Relaxed structures from a DFT study of N on O's site in amorphous In-Ga-Zn oxide (In:Ga:Zn = 3:1:1)

They can include metastable forms and reference structures, such as a clean host or a free molecule. Learned potentials proposed many of the starting structures, and made any amorphous part.

A periodic cell (Ga14In42NO97Zn14, charge -1), relaxed in HSE06:
168
Lattice="13.0672 0 0 0 13.0672 0 0 0 13.0672" pbc="T T T"
O 3.787 2.763 0.027
O 4.217 11.165 0.021
O 3.592 5.366 0.104
Ga 5.465 1.998 0.195
Ga 0.024 8.648 0.292
O 0.234 10.413 0.445
Ga 12.537 3.769 0.45
O 6.551 9.445 0.479
O 6.933 2.909 0.802
O 1.212 3.05 0.781
O 6.592 6.496 0.87
O 11.919 1.97 0.97
In 2.479 7.135 1.017
O 9.287 1.159 1.233
In 7.939 8.113 1.301
In 4.621 9.531 1.283
O 2.476 0.231 1.43
O 5.612 0.67 1.422
O 9.199 4.303 1.433
Zn 4.235 12.436 1.423
In 9.714 11.211 1.541
In 2.847 3.993 1.624
In 7.226 4.766 1.662
In 0.359 12.215 1.663
O 11.914 4.888 1.799
O 0.511 7.853 1.834
O 11.298 12.372 2.115
In 7.487 0.869 2.166
Ga 10.885 1.114 2.221
O 9.535 9.27 2.207
O 2.111 5.704 2.462
O 3.148 8.562 2.508
O 7.935 11.818 2.466
Ga 10.146 5.202 2.712
O 8.646 6.681 2.81
O 4.934 11.065 2.782
O 3.63 2.827 3.1
In 0.112 6.13 3.066
O 6.738 8.752 3.069
Zn 1.168 9.237 3.078
Ga 6.739 10.577 3.139
O 0.415 0.685 3.272
O 0.935 11.055 3.276
In 2.457 1.136 3.366
O 6.499 4.753 3.531
O 11.156 6.496 3.768
O 10.92 1.854 3.87
In 9.794 8.136 3.978
O 7.607 1.504 4.076
In 6.845 6.803 4.217
O 9.536 4.412 4.354
O 0.222 4.476 4.439
O 0.96 7.763 4.409
In 12.869 2.419 4.468
In 3.06 7.818 4.611
O 3.664 0.19 4.726
Zn 0.29 12.184 4.658
O 4.871 6.954 4.82
Zn 4.27 3.085 4.857
In 7.585 3.577 4.897
O 6.535 11.123 4.942
In 4.366 11.364 4.898
O 11.166 9.24 5.079
Zn 7.327 12.984 5.127
O 1.662 1.964 5.272
O 3.237 9.738 5.363
In 11.149 5.075 5.532
O 8.139 7.989 5.512
O 11.76 12.702 5.601
In 10.27 1.297 5.832
O 9.129 12.594 5.837
O 5.831 2.796 5.899
Zn 12.683 8.099 5.892
In 10.53 10.984 5.938
O 6.882 5.486 6.048
O 3.307 4.234 6.08
O 11.62 3.038 6.178
In 1.303 5.13 6.208
Zn 7.217 9.612 6.206
O 1.134 11.978 6.47
In 2.477 0.604 6.637
O 8.427 2.476 6.635
In 4.734 5.871 6.589
N 12.578 6.23 6.561
O 2.67 6.769 6.566
O 6.677 0.082 7.024
In 2.347 10.334 7.147
O 3.714 11.923 7.08
O 8.813 10.284 7.174
Ga 6.623 1.923 7.281
O 9.826 5.524 7.291
In 7.917 6.558 7.438
O 0.701 9.077 7.382
O 5.906 10.052 7.557
Zn 8.383 12.173 7.642
Zn 9.364 3.75 7.691
In 12.52 12.705 7.683
O 10.986 1.124 7.909
Zn 12.405 2.635 7.938
Ga 3.252 3.643 7.924
O 11.296 11.062 7.858
Zn 5.434 11.902 7.917
O 3.633 1.836 7.952
O 0.787 1.233 8.086
O 1.482 4.1 8.139
O 5.623 7.237 8.11
Zn 1.764 7.483 8.142
O 11.112 8.331 8.305
O 4.626 4.759 8.38
In 11.666 6.278 8.431
Ga 9.542 9.245 8.525
O 3.159 8.899 8.642
Ga 5.043 8.904 8.664
O 8.43 7.854 8.938
In 12.512 9.769 8.891
O 6.35 2.111 9.092
O 7.32 5.33 9.208
O 12 4.033 9.292
O 8.571 12.802 9.399
Zn 9.862 1.23 9.5
O 9.423 3.142 9.46
O 0.507 6.754 9.474
Ga 5.484 5.963 9.58
O 0.335 11.837 9.557
O 5.164 12.563 9.717
Zn 1.196 0.548 9.856
In 4.248 1.504 9.896
O 9.658 10.122 10.139
In 0.864 3.889 10.191
O 2.968 3.34 10.415
In 7.365 3.522 10.351
O 10.724 6.125 10.39
O 5.11 9.652 10.418
Ga 10.511 4.226 10.581
O 3.928 6.563 10.58
In 6.963 0.275 10.656
In 8.484 6.601 10.718
O 10.628 0.13 10.94
O 6.513 7.343 10.919
O 12.436 9.453 10.914
O 2.794 0.321 11.005
In 3.018 8.392 10.971
O 2.329 10.315 10.991
Ga 9.395 11.772 10.987
O 0.512 1.963 11.079
In 4.009 11.496 11.102
O 5.606 4.589 11.249
O 8.127 1.853 11.443
In 12.727 6.697 11.353
In 6.934 9.481 11.522
O 7.585 11.514 11.514
O 5.433 1.341 11.587
O 8.754 4.668 11.564
In 0.521 11.124 11.551
Ga 3.87 4.175 11.745
In 10.501 9.154 11.816
O 0.18 4.804 11.989
In 11.873 1.187 12.101
O 11.01 3.211 12.068
O 8.681 8.205 12.208
O 1.345 7.724 12.305
In 5.275 6.58 12.391
O 10.134 11.017 12.629
In 1.974 1.394 12.734
O 0.363 12.92 12.706
O 11.61 7.721 12.808
O 3.964 8.134 12.932
In 9.065 2.875 12.991
